Relaxed surfaces of La3Ni4P4O2 (I4/mmm)

Miller indices refer to the conventional cell with roughly a = 4.0 Å, c = 25.7 Å. A slab's termination, or an adsorbate's site, needn't be the most stable one. Unless it was free, the lattice is the bulk crystal's, which may come from another functional.

A (001) slab (3 La, 4 Ni, 2 O and 4 P atoms), relaxed in PBEsol with the first 5 atoms held:
13
Lattice="3.9587 0 0 0 3.9587 0 0 0 26.8349" pbc="T T F"
La 0 0 11.265
P 1.979 1.979 12.545
Ni 1.979 0 13.663
Ni 0 1.979 13.663
P 0 0 14.71
P 0 0 7.843
Ni 1.979 0 8.817
Ni 0 1.979 8.817
P 1.979 1.979 9.924
La 1.979 1.979 16.261
O 1.979 0 17.723
O 0 1.979 17.723
La 0 0 18.774

A (001) slab (6 La, 8 Ni, 4 O and 8 P atoms), relaxed in PBEsol with the first 10 atoms held:
26
Lattice="5.5984 0 0 0 5.5984 0 0 0 28.642" pbc="T T F"
P 2.799 0 12.545
P 0 2.799 12.545
Ni 1.4 1.4 13.663
Ni 4.199 1.4 13.663
Ni 1.4 4.199 13.663
Ni 4.199 4.199 13.663
P 0 0 14.71
P 2.799 2.799 14.71
La 2.799 0 16.517
La 0 2.799 16.517
P 0 0 7.726
Ni 1.307 1.308 8.833
Ni 4.291 1.308 8.833
Ni 1.307 4.291 8.833
Ni 4.291 4.291 8.833
P 2.799 0 9.769
P 0 2.799 9.77
La 2.799 2.799 11.232
La 0 0 11.256
O 1.416 1.383 17.773
O 4.183 1.383 17.773
O 1.416 4.215 17.773
O 4.183 4.215 17.773
La 0 0 19.028
La 2.799 2.799 19.027
P 0 2.799 20.408

A (109) slab (15 La, 20 Ni, 10 O and 20 P atoms), relaxed in PBEsol with the first 32 atoms held:
65
Lattice="3.9587 0 0 -1.9793 22.0543 0 0 0 29.8296" pbc="T T F"
La 1.979 4.24 12.516
Ni 0 9.12 12.488
O 1.979 1.905 12.674
P 0 6.904 12.809
Ni 1.979 16.744 12.861
P 1.979 14.486 13.125
La 0 12.133 13.258
P 1.979 9.779 13.391
Ni 1.979 7.521 13.655
P 0 17.361 13.707
O 0 0.306 13.841
Ni 0 15.145 14.028
La 1.979 20.025 13.999
Ni 0 5.923 14.821
La 1.979 1.043 14.85
O 0 20.762 15.008
P 0 3.707 15.143
Ni 1.979 13.547 15.195
P 1.979 11.289 15.459
La 0 8.935 15.592
P 1.979 6.582 15.725
Ni 1.979 4.324 15.988
P 0 14.164 16.04
O 1.979 19.163 16.175
La 1.979 16.828 16.333
Ni 0 11.948 16.362
Ni 0 2.725 17.155
La 0 19.899 17.184
O 0 17.564 17.342
P 0 0.509 17.477
Ni 1.979 10.349 17.529
P 1.979 8.091 17.792
P 0 13.303 8.264
Ni 0 15.505 8.283
P 1.979 16.385 8.612
La 0 18.625 8.787
Ni 1.979 14.031 8.862
Ni 0 12.184 10.178
P 0 10.038 10.51
P 1.979 17.607 10.775
Ni 1.979 19.8 10.795
P 1.979 12.931 10.926
La 0 15.307 10.967
P 0 20.654 11.092
Ni 1.979 10.679 11.284
O 0 3.517 11.546
La 0 1.192 11.726
Ni 0 18.319 11.671
Ni 1.979 1.298 17.924
La 0 5.755 17.866
P 1.979 3.445 18.059
P 0 11.017 18.42
La 1.979 13.436 18.545
Ni 0 8.804 18.585
O 1.979 15.918 18.577
La 0 16.477 19.435
O 0 14.281 19.772
Ni 1.979 6.998 19.922
P 1.979 4.744 20.025
Ni 0 5.532 20.541
P 0 7.743 20.573
O 1.979 12.56 20.843
La 1.979 10.12 20.867
La 0 13.042 21.751
O 0 10.874 21.937

A (107) slab (12 La, 16 Ni, 8 O and 16 P atoms), relaxed in PBEsol with the first 19 atoms held:
52
Lattice="3.9587 0 0 -1.9793 19.0006 0 0 0 27.5472" pbc="T T F"
O 1.979 7.572 11.6
Ni 1.979 13.266 11.883
Ni 0 0.435 12.672
O 0 6.129 12.955
Ni 0 11.823 13.238
P 1.979 17.227 13.211
P 1.979 1.151 13.435
La 0 3.831 13.398
La 0 14.908 13.632
P 0 9.664 13.829
La 1.979 6.984 13.866
Ni 0 17.992 14.026
P 1.979 12.588 14.053
O 1.979 4.686 14.309
Ni 1.979 10.38 14.592
Ni 1.979 16.549 15.381
O 0 3.242 15.664
Ni 0 8.936 15.947
P 1.979 14.34 15.92
Ni 0 17.673 8.282
La 1.979 1.829 8.401
P 1.979 18.587 8.486
P 0 15.482 8.593
Ni 1.979 16.299 9.019
O 0 9.019 10.248
Ni 0 3.222 10.255
P 1.979 4.109 10.447
P 0 1.047 10.495
Ni 0 14.574 10.611
La 0 6.742 10.745
La 0 17.782 10.968
La 1.979 9.871 11.111
P 0 12.448 11.131
P 1.979 15.443 11.22
Ni 1.979 1.851 11.301
La 0 0.91 16.044
P 0 17.348 16.174
La 0 12.03 16.277
La 1.979 4.157 16.479
P 0 6.727 16.549
Ni 0 15.168 16.608
P 1.979 9.751 16.757
Ni 1.979 7.596 16.882
O 1.979 1.867 17.212
Ni 1.979 13.522 18.166
O 0 0.184 18.395
P 1.979 11.298 18.542
P 0 14.348 18.707
La 1.979 16.768 18.708
Ni 0 12.146 18.955
La 1.979 0.783 19.219
O 0 17.636 19.666

A (105) slab (24 La, 32 Ni, 16 O and 32 P atoms), relaxed in PBEsol with the first 38 atoms held:
104
Lattice="7.9174 0 0 -1.9793 16.34 0 0 0 28.2399" pbc="T T F"
P 1.979 8.804 12.034
P 5.938 8.804 12.034
Ni 0 15.851 12.423
Ni 3.959 15.851 12.423
La 0 6.167 12.514
La 3.959 6.167 12.514
La 1.979 2.98 12.576
La 5.938 2.98 12.576
Ni 0 9.636 12.667
Ni 3.959 9.636 12.667
P 0 0.343 13.056
P 3.959 0.343 13.056
O 0 3.974 13.332
O 3.959 3.974 13.332
P 0 13.762 13.32
P 3.959 13.762 13.32
Ni 1.979 14.652 13.998
Ni 5.938 14.652 13.998
La 1.979 11.545 14.12
La 5.938 11.545 14.12
Ni 1.979 8.438 14.242
Ni 5.938 8.438 14.242
O 1.979 2.775 14.907
O 5.938 2.775 14.907
P 0 9.327 14.92
P 3.959 9.327 14.92
P 1.979 6.406 15.184
P 5.938 6.406 15.184
Ni 0 13.453 15.572
Ni 3.959 13.453 15.572
La 1.979 0.582 15.726
La 5.938 0.582 15.726
La 0 3.769 15.664
La 3.959 3.769 15.664
Ni 0 7.239 15.817
Ni 3.959 7.239 15.817
P 1.979 14.286 16.206
P 5.938 14.286 16.206
La 0 0.123 7.998
Ni 1.98 13.307 8.388
Ni 5.938 13.254 8.407
O 1.979 7.616 8.586
O 5.939 7.615 8.587
P -0.026 14.212 8.58
P 3.985 14.212 8.581
P 1.979 11.152 8.919
P 5.938 11.141 8.963
La 0.001 8.581 9.306
La 3.958 8.578 9.307
La 1.976 5.434 9.447
La 5.941 5.434 9.447
Ni 0.013 12.043 9.419
Ni 3.946 12.043 9.419
Ni 1.993 1.835 9.601
Ni 5.925 1.835 9.601
P 0 2.735 9.581
P 3.959 2.752 9.786
O 0 6.386 10.125
O 3.959 6.383 10.124
P -0.003 16.078 10.173
P 3.961 16.078 10.173
Ni 0 0.689 10.826
Ni 3.959 0.692 10.762
La 1.979 13.949 10.998
La 5.938 13.938 11.034
Ni 1.979 10.822 11.115
Ni 5.938 10.807 11.159
O 1.977 5.183 11.704
O 5.94 5.185 11.705
P 0.002 11.728 11.741
P 3.956 11.728 11.741
O 0.002 1.566 16.536
O 3.956 1.565 16.535
P -0.002 11.362 16.499
P 3.961 11.361 16.499
Ni 1.98 12.282 17.081
Ni 5.938 12.267 17.125
La 5.938 9.14 17.242
La 1.979 9.152 17.206
Ni 1.979 6.06 17.414
Ni 5.938 6.057 17.478
O 1.98 0.364 18.115
O 5.938 0.366 18.116
P 0.003 7.011 18.067
P 3.956 7.011 18.067
P 5.938 3.998 18.454
Ni -0.013 4.914 18.639
Ni 3.972 4.914 18.639
P 1.979 4.014 18.659
La 0.003 1.315 18.793
La 3.956 1.315 18.793
Ni -0.013 11.046 18.821
Ni 3.972 11.047 18.821
La -0.001 14.508 18.934
La 3.959 14.511 18.933
P 1.979 11.948 19.277
P 5.938 11.937 19.321
P 0.026 8.877 19.659
P 3.933 8.877 19.659
O 1.979 15.474 19.653
O 5.939 15.474 19.654
Ni 1.979 9.835 19.833
Ni 5.938 9.783 19.852
La 1.979 6.626 20.242
